Relaxed structures: CaB2GeO6

In CaB2GeO6, one Ge atom in 4 was replaced by Ga, In or Pb. All runs used one cell of 40 atoms, in which the atoms and the lattice relaxed.

CaB2GeO6 (R-3), relaxed in r2SCAN+rVV10:
{"group": "R-3", "cell": {"a": 4.7, "c": 15.529}, "sites": [["B", "6c", 0, 0, 0.2338], ["Ca", "3a", 0, 0, 0], ["Ge", "3b", 0, 0, 0.5], ["O", "18f", 0.0205, 0.4007, 0.9046]]}

Ga substituting for Ge in CaB2GeO6 (R-3), 1 in 4, spin-polarized, relaxed in r2SCAN:
{"group": "R-3", "cell": {"a": 9.444, "c": 15.716}, "sites": [["B", "6c", 0, 0, 0.2668], ["B", "18f", 0.0018, 0.5012, 0.2653], ["Ca", "3b", 0, 0, 0.5], ["Ca", "9d", 0, 0.5, 0.5], ["Ga", "3a", 0, 0, 0], ["Ge", "9e", 0, 0.5, 0], ["O", "18f", 0.0094, 0.8119, 0.5963], ["O", "18f", 0.01, 0.3085, 0.5958], ["O", "18f", 0.0238, 0.8676, 0.2629], ["O", "18f", 0.0353, 0.1826, 0.0741]]}

Ga substituting for Ge in CaB2GeO6 (R-3), 1 in 4, spin-polarized, relaxed in PBEsol:
{"group": "R-3", "cell": {"a": 9.448, "c": 15.689}, "sites": [["B", "6c", 0, 0, 0.2669], ["B", "18f", 0.0017, 0.5013, 0.2654], ["Ca", "3b", 0, 0, 0.5], ["Ca", "9d", 0, 0.5, 0.5], ["Ga", "3a", 0, 0, 0], ["Ge", "9e", 0, 0.5, 0], ["O", "18f", 0.0097, 0.8136, 0.596], ["O", "18f", 0.0102, 0.31, 0.5954], ["O", "18f", 0.0221, 0.8662, 0.2625], ["O", "18f", 0.0339, 0.1827, 0.0743]]}

Ga substituting for Ge in CaB2GeO6 (R-3), 1 in 4, spin-polarized, relaxed in r2SCAN+rVV10:
{"group": "R-3", "cell": {"a": 9.427, "c": 15.612}, "sites": [["B", "6c", 0, 0, 0.2664], ["B", "18f", 0.0018, 0.5012, 0.265], ["Ca", "3b", 0, 0, 0.5], ["Ca", "9d", 0, 0.5, 0.5], ["Ga", "3a", 0, 0, 0], ["Ge", "9e", 0, 0.5, 0], ["O", "18f", 0.0093, 0.8121, 0.596], ["O", "18f", 0.0098, 0.3087, 0.5954], ["O", "18f", 0.0235, 0.8671, 0.2626], ["O", "18f", 0.0351, 0.1825, 0.0744]]}

In substituting for Ge in CaB2GeO6 (R-3), 1 in 4, spin-polarized, relaxed in r2SCAN:
{"group": "R-3", "cell": {"a": 9.511, "c": 15.911}, "sites": [["B", "6c", 0, 0, 0.2677], ["B", "18f", 0.0086, 0.5045, 0.2634], ["Ca", "3b", 0, 0, 0.5], ["Ca", "9d", 0, 0.5, 0.5], ["Ge", "9e", 0, 0.5, 0], ["In", "3a", 0, 0, 0], ["O", "18f", 0.0074, 0.8154, 0.5968], ["O", "18f", 0.0098, 0.308, 0.5974], ["O", "18f", 0.0242, 0.8683, 0.2636], ["O", "18f", 0.0392, 0.1927, 0.0811]]}

In substituting for Ge in CaB2GeO6 (R-3), 1 in 4, spin-polarized, relaxed in PBEsol:
{"group": "R-3", "cell": {"a": 9.516, "c": 15.872}, "sites": [["B", "6c", 0, 0, 0.2678], ["B", "18f", 0.0084, 0.5045, 0.2635], ["Ca", "3b", 0, 0, 0.5], ["Ca", "9d", 0, 0.5, 0.5], ["Ge", "9e", 0, 0.5, 0], ["In", "3a", 0, 0, 0], ["O", "18f", 0.0077, 0.8171, 0.5965], ["O", "18f", 0.0101, 0.3096, 0.597], ["O", "18f", 0.0226, 0.8669, 0.2633], ["O", "18f", 0.0378, 0.1927, 0.0811]]}

In substituting for Ge in CaB2GeO6 (R-3), 1 in 4, spin-polarized, relaxed in r2SCAN+rVV10:
{"group": "R-3", "cell": {"a": 9.493, "c": 15.797}, "sites": [["B", "6c", 0, 0, 0.2673], ["B", "18f", 0.0086, 0.5044, 0.263], ["Ca", "3b", 0, 0, 0.5], ["Ca", "9d", 0, 0.5, 0.5], ["Ge", "9e", 0, 0.5, 0], ["In", "3a", 0, 0, 0], ["O", "18f", 0.0073, 0.8157, 0.5965], ["O", "18f", 0.0096, 0.3082, 0.597], ["O", "18f", 0.0237, 0.8677, 0.2633], ["O", "18f", 0.039, 0.1926, 0.0814]]}

Pb substituting for Ge in CaB2GeO6 (R-3), 1 in 4, relaxed in r2SCAN:
{"group": "R-3", "cell": {"a": 9.526, "c": 15.92}, "sites": [["B", "6c", 0, 0, 0.2678], ["B", "18f", 0.0109, 0.5059, 0.2634], ["Ca", "3b", 0, 0, 0.5], ["Ca", "9d", 0, 0.5, 0.5], ["Ge", "9e", 0, 0.5, 0], ["O", "18f", 0.0068, 0.8156, 0.5967], ["O", "18f", 0.0107, 0.3087, 0.5982], ["O", "18f", 0.0247, 0.8687, 0.2633], ["O", "18f", 0.0393, 0.1933, 0.0818], ["Pb", "3a", 0, 0, 0]]}

Pb substituting for Ge in CaB2GeO6 (R-3), 1 in 4, relaxed in PBEsol:
{"group": "R-3", "cell": {"a": 9.534, "c": 15.882}, "sites": [["B", "6c", 0, 0, 0.2679], ["B", "18f", 0.0109, 0.5059, 0.2635], ["Ca", "3b", 0, 0, 0.5], ["Ca", "9d", 0, 0.5, 0.5], ["Ge", "9e", 0, 0.5, 0], ["O", "18f", 0.0071, 0.8173, 0.5964], ["O", "18f", 0.011, 0.3103, 0.5978], ["O", "18f", 0.023, 0.8674, 0.263], ["O", "18f", 0.0381, 0.1937, 0.0819], ["Pb", "3a", 0, 0, 0]]}

Pb substituting for Ge in CaB2GeO6 (R-3), 1 in 4, relaxed in r2SCAN+rVV10:
{"group": "R-3", "cell": {"a": 9.509, "c": 15.808}, "sites": [["B", "6c", 0, 0, 0.2674], ["B", "18f", 0.0109, 0.5058, 0.2631], ["Ca", "3b", 0, 0, 0.5], ["Ca", "9d", 0, 0.5, 0.5], ["Ge", "9e", 0, 0.5, 0], ["O", "18f", 0.0067, 0.8158, 0.5964], ["O", "18f", 0.0104, 0.3089, 0.5978], ["O", "18f", 0.0243, 0.8682, 0.263], ["O", "18f", 0.0392, 0.1932, 0.0821], ["Pb", "3a", 0, 0, 0]]}
